Relaxed structures: P4/mbm V3B2(100) on P-4m2 CdZnTe2(100) [zincblende (110)]

5 cells of V3B2(100) on 3 of CdZnTe2(100), with [01-1] along [001]; the film is strained by +1.7% and −2.5% in the plane and +0.4% along its normal. The learned potential PET-MAD placed the film on the substrate, for up to three pairs of terminations. DFT then relaxed up to 6 Å on each side of the interface, with the rest of the substrate held and the rest of the film rigid, and the same atoms of each slab alone.

The interface (40 B, 15 Cd, 30 Te, 60 V and 15 Zn atoms), relaxed in r2SCAN+rVV10:
160
Lattice="0 6.3806 0 -13.2915 0 0 0 0 46.08" pbc="T T F"
Te -11.08 4.465 7.057
Te -6.65 4.465 7.057
Te -2.219 4.465 7.057
Cd -8.865 5.92 7.776
Cd -4.434 5.92 7.776
Cd -0.004 5.92 7.776
Te -8.864 1.747 9.422
Te -4.434 1.747 9.422
Te -0.003 1.747 9.422
Zn -11.079 3.23 9.363
Zn -6.648 3.23 9.363
Zn -2.218 3.23 9.363
Cd -8.861 0 11.626
Cd -4.431 0 11.626
Cd 0 0 11.626
Te -11.076 4.653 11.626
Te -6.646 4.653 11.626
Te -2.215 4.653 11.626
Te -8.861 1.727 13.841
Te -4.431 1.727 13.841
Te 0 1.727 13.841
Zn -11.076 3.19 13.841
Zn -6.646 3.19 13.841
Zn -2.215 3.19 13.841
Cd -8.861 0 16.056
Cd -4.431 0 16.056
Cd 0 0 16.056
Te -11.076 4.653 16.056
Te -6.646 4.653 16.056
Te -2.215 4.653 16.056
Te -8.861 1.727 18.272
Te -4.431 1.727 18.272
Te 0 1.727 18.272
Zn -11.076 3.19 18.272
Zn -6.646 3.19 18.272
Zn -2.215 3.19 18.272
Cd -8.861 0 20.487
Cd -4.431 0 20.487
Cd 0 0 20.487
Te -11.076 4.653 20.487
Te -6.646 4.653 20.487
Te -2.215 4.653 20.487
Te -4.44 1.818 22.642
Te -8.892 1.721 22.681
Zn -2.096 3.138 22.679
Zn -11.137 3.205 22.714
Zn -6.706 3.178 22.671
Te -13.241 1.637 22.763
Cd -4.586 6.127 24.448
Te -2.108 4.935 24.612
Cd -8.888 6.187 24.695
Te -6.699 4.435 25.008
Te -11.042 4.529 25.02
Cd -13.03 0.108 25.229
Te -0.206 2.519 26.732
Te -4.195 1.153 27.002
Zn -6.47 2.618 27.044
Te -8.902 1.384 27.068
Zn -2.657 4.268 27.057
Zn -11.042 3.735 27.759
V -12.597 0.903 28.689
V -1.966 2.137 28.679
V -7.222 4.799 28.707
V -9.907 6.013 28.733
V -4.582 3.463 28.752
B -11.947 5.301 29.04
B -1.318 0.135 29.116
B -6.621 2.761 29.149
B -9.23 4.013 29.051
B -3.994 1.394 29.204
V -7.671 0.715 29.535
V -10.313 1.942 29.518
V -13.023 3.235 29.479
V -5.036 5.812 29.462
V -2.401 4.505 29.586
B -0.737 1.28 30.296
B -3.387 2.558 30.309
B -6.033 3.886 30.3
B -8.691 5.123 30.288
B -11.373 6.377 30.284
V -10.825 4.215 30.605
V -0.189 5.492 30.63
V -2.823 0.397 30.687
V -5.519 1.705 30.691
V -8.159 2.982 30.654
V -9.489 0.421 31.44
V -12.148 1.694 31.431
V -1.511 2.974 31.443
V -6.827 5.55 31.444
V -4.162 4.259 31.455
B -7.411 1.255 31.831
B -10.063 2.519 31.808
B -12.717 3.79 31.8
B -2.073 5.073 31.837
B -4.745 6.351 31.821
V -1.033 0.688 32.482
V -3.7 1.968 32.484
V -6.361 3.254 32.484
V -9.024 4.521 32.474
V -11.674 5.788 32.469
B -7.985 0.12 33.096
B -10.645 1.393 33.09
B -0.005 2.67 33.088
B -2.664 3.945 33.102
B -5.324 5.229 33.1
V -5.893 0.96 33.489
V -8.554 2.234 33.483
V -11.206 3.511 33.47
V -0.57 4.783 33.48
V -3.232 6.06 33.488
V -12.537 0.958 34.309
V -1.904 2.235 34.309
V -4.562 3.511 34.309
V -7.22 4.787 34.309
V -9.879 6.063 34.309
B -1.336 0.122 34.698
B -3.994 1.398 34.698
B -6.652 2.674 34.698
B -9.311 3.95 34.698
B -11.969 5.226 34.698
V -7.686 0.689 35.306
V -10.345 1.965 35.306
V -13.003 3.241 35.306
V -2.37 4.517 35.306
V -5.028 5.793 35.306
B -0.752 1.249 35.975
B -3.41 2.525 35.975
B -6.069 3.802 35.975
B -8.727 5.078 35.975
B -11.385 6.354 35.975
V -2.837 0.429 36.344
V -5.495 1.706 36.344
V -8.153 2.982 36.344
V -10.812 4.258 36.344
V -0.178 5.534 36.344
V -9.483 0.413 37.131
V -12.141 1.689 37.131
V -1.508 2.965 37.131
V -4.166 4.241 37.131
V -6.825 5.517 37.131
B -4.711 0.025 37.504
B -7.369 1.301 37.504
B -10.027 2.577 37.504
B -12.686 3.853 37.504
B -2.052 5.13 37.504
V -1.052 0.714 38.292
V -3.71 1.99 38.292
V -6.368 3.267 38.292
V -9.027 4.543 38.292
V -11.685 5.819 38.292
B -7.935 0.166 38.683
B -10.593 1.442 38.683
B -13.251 2.718 38.683
B -2.618 3.994 38.683
B -5.276 5.27 38.683
V -5.955 0.85 39.064
V -8.614 2.127 39.064
V -11.272 3.403 39.064
V -0.639 4.679 39.064
V -3.297 5.955 39.064

The strained slab of P4/mbm V3B2(100) alone (40 B and 60 V atoms), relaxed in r2SCAN+rVV10:
100
Lattice="0 6.3806 0 -13.2915 0 0 0 0 24" pbc="T T F"
V -12.589 0.87 6.823
V -1.956 2.147 6.823
V -4.614 3.423 6.823
V -7.272 4.699 6.823
V -9.93 5.975 6.823
B -1.285 0.182 7.201
B -3.943 1.458 7.201
B -6.601 2.734 7.201
B -9.259 4.011 7.201
B -11.918 5.287 7.201
V -7.704 0.685 7.606
V -10.362 1.961 7.606
V -13.021 3.237 7.606
V -2.387 4.514 7.606
V -5.046 5.79 7.606
B -11.353 0.019 8.401
B -0.719 1.296 8.401
B -3.378 2.572 8.401
B -6.036 3.848 8.401
B -8.694 5.124 8.401
V -2.846 0.388 8.74
V -5.504 1.664 8.74
V -8.162 2.94 8.74
V -10.821 4.216 8.74
V -0.188 5.493 8.74
V -9.483 0.419 9.546
V -12.142 1.695 9.546
V -1.508 2.971 9.546
V -4.167 4.248 9.546
V -6.825 5.524 9.546
B -7.404 1.233 9.918
B -10.062 2.509 9.918
B -12.72 3.785 9.918
B -2.087 5.061 9.918
B -4.745 6.337 9.918
V -1.045 0.675 10.574
V -3.704 1.951 10.574
V -6.362 3.227 10.574
V -9.02 4.503 10.574
V -11.678 5.78 10.574
B -7.984 0.108 11.194
B -10.642 1.384 11.194
B -0.009 2.66 11.194
B -2.667 3.936 11.194
B -5.326 5.212 11.194
V -5.891 0.949 11.579
V -8.549 2.225 11.579
V -11.208 3.501 11.579
V -0.575 4.777 11.579
V -3.233 6.053 11.579
V -12.539 0.947 12.408
V -1.906 2.223 12.408
V -4.564 3.499 12.408
V -7.222 4.775 12.408
V -9.88 6.051 12.408
B -1.337 0.11 12.797
B -3.996 1.387 12.797
B -6.654 2.663 12.797
B -9.312 3.939 12.797
B -11.971 5.215 12.797
V -7.688 0.677 13.406
V -10.347 1.953 13.406
V -13.005 3.229 13.406
V -2.372 4.505 13.406
V -5.03 5.782 13.406
B -0.754 1.238 14.075
B -3.412 2.514 14.075
B -6.07 3.79 14.075
B -8.729 5.066 14.075
B -11.387 6.342 14.075
V -2.839 0.418 14.444
V -5.497 1.694 14.444
V -8.155 2.97 14.444
V -10.813 4.246 14.444
V -0.18 5.522 14.444
V -9.485 0.401 15.23
V -12.143 1.677 15.23
V -1.51 2.953 15.23
V -4.168 4.229 15.23
V -6.826 5.505 15.23
B -4.713 0.013 15.603
B -7.371 1.29 15.603
B -10.029 2.566 15.603
B -12.687 3.842 15.603
B -2.054 5.118 15.603
V -1.053 0.703 16.392
V -3.712 1.979 16.392
V -6.37 3.255 16.392
V -9.028 4.531 16.392
V -11.687 5.807 16.392
B -7.937 0.154 16.783
B -10.595 1.43 16.783
B -13.253 2.706 16.783
B -2.62 3.982 16.783
B -5.278 5.258 16.783
V -5.957 0.839 17.163
V -8.615 2.115 17.163
V -11.274 3.391 17.163
V -0.64 4.667 17.163
V -3.299 5.943 17.163

The interface (40 B, 15 Cd, 30 Te, 60 V and 15 Zn atoms), relaxed in r2SCAN+rVV10:
160
Lattice="0 6.3806 0 -13.2915 0 0 0 0 46.08" pbc="T T F"
Te -8.863 1.645 6.894
Te -4.432 1.645 6.894
Te -0.002 1.645 6.894
Zn -11.079 2.778 7.683
Zn -6.649 2.778 7.683
Zn -2.219 2.778 7.683
Cd -13.29 0.088 9.238
Cd -8.86 0.088 9.238
Cd -4.429 0.088 9.238
Te -11.077 4.718 9.407
Te -6.646 4.718 9.407
Te -2.216 4.718 9.407
Te -8.861 1.727 11.562
Te -4.431 1.727 11.562
Te 0 1.727 11.562
Zn -11.076 3.19 11.562
Zn -6.646 3.19 11.562
Zn -2.215 3.19 11.562
Cd -8.861 0 13.777
Cd -4.431 0 13.777
Cd 0 0 13.777
Te -11.076 4.653 13.777
Te -6.646 4.653 13.777
Te -2.215 4.653 13.777
Te -8.861 1.727 15.993
Te -4.431 1.727 15.993
Te 0 1.727 15.993
Zn -11.076 3.19 15.993
Zn -6.646 3.19 15.993
Zn -2.215 3.19 15.993
Cd -8.861 0 18.208
Cd -4.431 0 18.208
Cd 0 0 18.208
Te -11.076 4.653 18.208
Te -6.646 4.653 18.208
Te -2.215 4.653 18.208
Te -8.861 1.727 20.423
Te -4.431 1.727 20.423
Te 0 1.727 20.423
Zn -11.076 3.19 20.423
Zn -6.646 3.19 20.423
Zn -2.215 3.19 20.423
Te -6.665 4.746 22.508
Cd -8.987 6.278 22.542
Te -11.24 4.682 22.569
Te -2.109 4.726 22.637
Cd -4.364 6.327 22.607
Cd -0.06 0.283 22.861
Zn -10.975 2.954 24.533
Zn -6.698 3.059 24.461
Te -4.304 1.906 24.636
Te -8.779 1.492 24.808
Zn -2.087 3.429 24.945
Te -13.287 1.818 25.251
Te -10.36 4.527 26.575
Te -6.65 4.292 26.899
Cd -5.409 1.641 27.109
Te -2.425 5.242 27.18
Cd -9.774 0.914 27.531
Cd -12.659 5.859 27.528
V -8.598 4.561 28.777
V -3.241 0.673 28.88
V -0.551 1.915 28.852
V -11.205 3.251 28.864
V -5.916 5.763 28.907
B -2.554 2.647 29.234
B -7.938 0.18 29.256
B -5.258 1.385 29.307
B -13.235 3.909 29.254
B -10.601 5.262 29.364
V -6.374 3.404 29.631
V -3.659 4.686 29.643
V -11.655 0.914 29.731
V -1.06 5.954 29.663
V -8.95 2.189 29.754
B -7.372 5.393 30.448
B -4.679 0.262 30.465
B -2.006 1.536 30.455
B -12.662 2.824 30.47
B -9.993 4.107 30.468
V -6.81 1.166 30.832
V -4.129 2.446 30.787
V -1.477 3.691 30.807
V -12.133 4.988 30.805
V -9.46 6.269 30.837
V -0.151 1.133 31.611
V -10.784 2.424 31.618
V -8.127 3.695 31.613
V -5.477 4.961 31.597
V -2.81 6.239 31.605
B -11.364 0.324 31.995
B -8.702 1.596 32.002
B -6.038 2.875 31.974
B -3.388 4.147 31.969
B -0.732 5.422 31.979
V -4.997 0.874 32.637
V -2.343 2.149 32.639
V -12.978 3.427 32.648
V -7.656 5.978 32.645
V -10.321 4.708 32.654
B -1.311 0.167 33.258
B -11.945 1.448 33.266
B -9.28 2.727 33.268
B -6.62 3.997 33.256
B -3.972 5.271 33.251
V -7.189 1.885 33.646
V -4.531 3.156 33.639
V -1.878 4.434 33.639
V -12.508 5.713 33.648
V -9.851 0.612 33.652
V -3.205 0.607 34.473
V -0.546 1.883 34.473
V -11.18 3.16 34.473
V -8.521 4.436 34.473
V -5.863 5.712 34.473
B -7.953 0.168 34.862
B -5.295 1.444 34.862
B -2.637 2.72 34.862
B -13.27 3.996 34.862
B -10.612 5.272 34.862
V -11.646 0.877 35.471
V -8.987 2.153 35.471
V -6.329 3.429 35.471
V -3.671 4.705 35.471
V -1.012 5.981 35.471
B -4.711 0.316 36.14
B -2.053 1.592 36.14
B -12.686 2.869 36.14
B -10.028 4.145 36.14
B -7.37 5.421 36.14
V -6.796 1.136 36.509
V -4.138 2.412 36.509
V -1.48 3.688 36.509
V -12.113 4.965 36.509
V -9.454 6.241 36.509
V -0.151 1.153 37.295
V -10.784 2.429 37.295
V -8.126 3.705 37.295
V -5.467 4.981 37.295
V -2.809 6.258 37.295
B -11.328 0.265 37.668
B -8.67 1.541 37.668
B -6.012 2.817 37.668
B -3.353 4.093 37.668
B -0.695 5.369 37.668
V -5.011 0.852 38.456
V -2.353 2.128 38.456
V -12.986 3.404 38.456
V -10.327 4.68 38.456
V -7.669 5.956 38.456
B -1.261 0.124 38.847
B -11.894 1.4 38.847
B -9.236 2.676 38.847
B -6.577 3.953 38.847
B -3.919 5.229 38.847
V -9.915 0.715 39.228
V -7.256 1.992 39.228
V -4.598 3.268 39.228
V -1.94 4.544 39.228
V -12.573 5.82 39.228

The interface (40 B, 15 Cd, 30 Te, 60 V and 15 Zn atoms), relaxed in r2SCAN+rVV10:
160
Lattice="0 6.3806 0 -13.2915 0 0 0 0 46.08" pbc="T T F"
Te -11.08 4.465 7.02
Te -6.65 4.465 7.02
Te -2.219 4.465 7.02
Cd -8.865 5.92 7.739
Cd -4.434 5.92 7.739
Cd -0.004 5.92 7.739
Zn -11.079 3.23 9.326
Zn -6.648 3.23 9.326
Zn -2.218 3.23 9.326
Te -8.864 1.747 9.385
Te -4.434 1.747 9.385
Te -0.003 1.747 9.385
Cd -8.861 0 11.589
Cd -4.431 0 11.589
Cd 0 0 11.589
Te -11.076 4.653 11.589
Te -6.646 4.653 11.589
Te -2.215 4.653 11.589
Te -8.861 1.727 13.805
Te -4.431 1.727 13.805
Te 0 1.727 13.805
Zn -11.076 3.19 13.805
Zn -6.646 3.19 13.805
Zn -2.215 3.19 13.805
Cd -8.861 0 16.02
Cd -4.431 0 16.02
Cd 0 0 16.02
Te -11.076 4.653 16.02
Te -6.646 4.653 16.02
Te -2.215 4.653 16.02
Te -8.861 1.727 18.235
Te -4.431 1.727 18.235
Te 0 1.727 18.235
Zn -11.076 3.19 18.235
Zn -6.646 3.19 18.235
Zn -2.215 3.19 18.235
Cd -8.861 0 20.45
Cd -4.431 0 20.45
Cd 0 0 20.45
Te -11.076 4.653 20.45
Te -6.646 4.653 20.45
Te -2.215 4.653 20.45
Te -13.248 1.797 22.604
Te -4.425 1.76 22.563
Zn -10.989 3.185 22.64
Zn -6.674 3.153 22.64
Zn -2.211 3.207 22.701
Te -8.852 1.646 22.759
Cd -4.405 6.247 24.639
Cd -13.286 6.301 24.626
Te -11.064 4.631 24.898
Te -6.619 4.592 24.866
Te -2.168 4.661 24.943
Cd -8.796 6.263 25.003
Te -4.253 2.004 26.409
Te -0.467 1.653 26.849
Zn -11.211 2.894 26.919
Te -8.751 1.906 27.086
Zn -6.327 3.57 27.374
Zn -2.12 4.469 27.711
V -2.574 1.859 28.519
V -10.368 4.923 28.521
V -5.058 0.8 28.577
V -13.007 3.401 28.611
V -7.769 5.86 28.556
B -11.392 0.195 29.334
B -8.695 1.362 29.273
B -6.096 2.668 29.338
B -3.484 3.939 29.264
B -0.8 5.235 29.264
V -0.245 1.003 29.606
V -10.89 2.317 29.61
V -8.206 3.603 29.584
V -5.581 4.84 29.65
V -2.947 6.098 29.677
V -6.871 0.981 30.418
V -4.218 2.251 30.399
V -1.553 3.512 30.388
V -12.188 4.847 30.388
V -9.531 6.102 30.426
B -10.11 4.018 30.735
B -4.81 0.161 30.789
B -2.133 1.43 30.758
B -12.762 2.727 30.757
B -7.46 5.276 30.765
V -11.757 0.776 31.419
V -9.086 2.049 31.371
V -6.43 3.316 31.423
V -3.775 4.571 31.416
V -1.109 5.854 31.401
B -2.722 2.579 32.046
B -0.069 3.866 32.042
B -8.043 0.035 32.061
B -5.388 1.308 32.065
B -10.702 5.144 32.058
V -3.292 0.468 32.449
V -0.634 1.752 32.439
V -11.264 3.031 32.437
V -8.613 4.298 32.437
V -5.954 5.577 32.454
V -9.939 0.472 33.243
V -7.281 1.747 33.239
V -4.618 3.02 33.245
V -1.961 4.291 33.236
V -12.596 5.575 33.243
B -1.399 0.031 33.629
B -12.031 1.315 33.635
B -9.372 2.584 33.623
B -6.717 3.862 33.636
B -4.057 5.136 33.633
V -5.09 0.739 34.274
V -2.431 2.015 34.274
V -13.065 3.291 34.274
V -10.406 4.567 34.274
V -7.748 5.844 34.274
B -11.444 0.172 34.894
B -8.785 1.448 34.894
B -6.127 2.724 34.894
B -3.469 4 34.894
B -0.81 5.276 34.894
V -0.247 1.022 35.291
V -10.881 2.298 35.291
V -8.222 3.575 35.291
V -5.564 4.851 35.291
V -2.906 6.127 35.291
V -6.885 1 36.079
V -4.226 2.276 36.079
V -1.568 3.552 36.079
V -12.201 4.829 36.079
V -9.543 6.105 36.079
B -4.797 0.171 36.535
B -2.139 1.447 36.535
B -12.772 2.723 36.535
B -10.114 3.999 36.535
B -7.456 5.275 36.535
V -11.739 0.743 37.074
V -9.081 2.019 37.074
V -6.422 3.296 37.074
V -3.764 4.572 37.074
V -1.105 5.848 37.074
B -8.07 0.072 37.758
B -5.412 1.348 37.758
B -2.753 2.624 37.758
B -0.095 3.9 37.758
B -10.728 5.177 37.758
V -3.304 0.499 38.194
V -0.645 1.775 38.194
V -11.278 3.051 38.194
V -8.62 4.327 38.194
V -5.962 5.604 38.194
V -10.006 0.559 38.88
V -7.348 1.835 38.88
V -4.689 3.111 38.88
V -2.031 4.388 38.88
V -12.664 5.664 38.88
B -12.013 1.26 39.117
B -9.354 2.536 39.117
B -6.696 3.812 39.117
B -4.038 5.088 39.117
B -1.379 6.364 39.117

The strained slab of P4/mbm V3B2(100) alone (40 B and 60 V atoms), relaxed in r2SCAN+rVV10:
100
Lattice="0 6.3806 0 -13.2915 0 0 0 0 24" pbc="T T F"
V -5.179 0.848 6.732
V -13.106 3.479 6.723
V -7.66 5.995 6.736
V -2.316 1.976 6.763
V -10.406 4.492 6.765
B -11.404 0.14 7.415
B -8.783 1.442 7.419
B -6.093 2.73 7.42
B -3.451 3.969 7.414
B -0.802 5.296 7.429
V -0.222 0.998 7.727
V -10.868 2.264 7.729
V -8.209 3.55 7.722
V -5.544 4.826 7.715
V -2.89 6.096 7.729
V -6.859 0.984 8.491
V -4.194 2.255 8.482
V -1.55 3.523 8.472
V -12.168 4.805 8.486
V -9.526 6.076 8.475
B -4.782 0.158 8.88
B -2.116 1.426 8.897
B -12.757 2.714 8.879
B -10.094 3.975 8.898
B -7.436 5.266 8.878
V -11.733 0.752 9.542
V -9.072 2.026 9.544
V -6.42 3.306 9.54
V -3.755 4.583 9.54
V -1.103 5.851 9.548
B -8.032 0.028 10.168
B -5.371 1.306 10.171
B -2.713 2.58 10.166
B -0.058 3.855 10.172
B -10.688 5.131 10.167
V -3.283 0.469 10.565
V -0.619 1.744 10.562
V -11.258 3.019 10.564
V -8.596 4.299 10.563
V -5.938 5.575 10.557
V -9.925 0.46 11.357
V -7.265 1.737 11.36
V -4.608 3.015 11.356
V -1.95 4.288 11.359
V -12.583 5.565 11.358
B -1.386 0.027 11.755
B -12.019 1.302 11.754
B -9.361 2.579 11.754
B -6.701 3.856 11.753
B -4.045 5.131 11.753
V -5.077 0.732 12.394
V -2.419 2.008 12.394
V -13.052 3.284 12.394
V -10.394 4.56 12.394
V -7.736 5.836 12.394
B -11.431 0.165 13.015
B -8.773 1.441 13.015
B -6.115 2.717 13.015
B -3.456 3.993 13.015
B -0.798 5.269 13.015
V -0.235 1.015 13.412
V -10.868 2.291 13.412
V -8.21 3.567 13.412
V -5.552 4.843 13.412
V -2.893 6.12 13.412
V -6.872 0.993 14.2
V -4.214 2.269 14.2
V -1.556 3.545 14.2
V -12.189 4.821 14.2
V -9.531 6.097 14.2
B -4.785 0.163 14.655
B -2.127 1.439 14.655
B -12.76 2.716 14.655
B -10.102 3.992 14.655
B -7.443 5.268 14.655
V -11.726 0.736 15.195
V -9.068 2.012 15.195
V -6.41 3.288 15.195
V -3.752 4.564 15.195
V -1.093 5.841 15.195
B -8.058 0.065 15.879
B -5.399 1.341 15.879
B -2.741 2.617 15.879
B -0.083 3.893 15.879
B -10.716 5.169 15.879
V -3.291 0.492 16.315
V -0.633 1.768 16.315
V -11.266 3.044 16.315
V -8.608 4.32 16.315
V -5.949 5.596 16.315
V -9.993 0.552 17.001
V -7.335 1.828 17.001
V -4.677 3.104 17.001
V -2.018 4.38 17.001
V -12.652 5.656 17.001
B -12 1.253 17.238
B -9.342 2.529 17.238
B -6.684 3.805 17.238
B -4.025 5.081 17.238
B -1.367 6.357 17.238
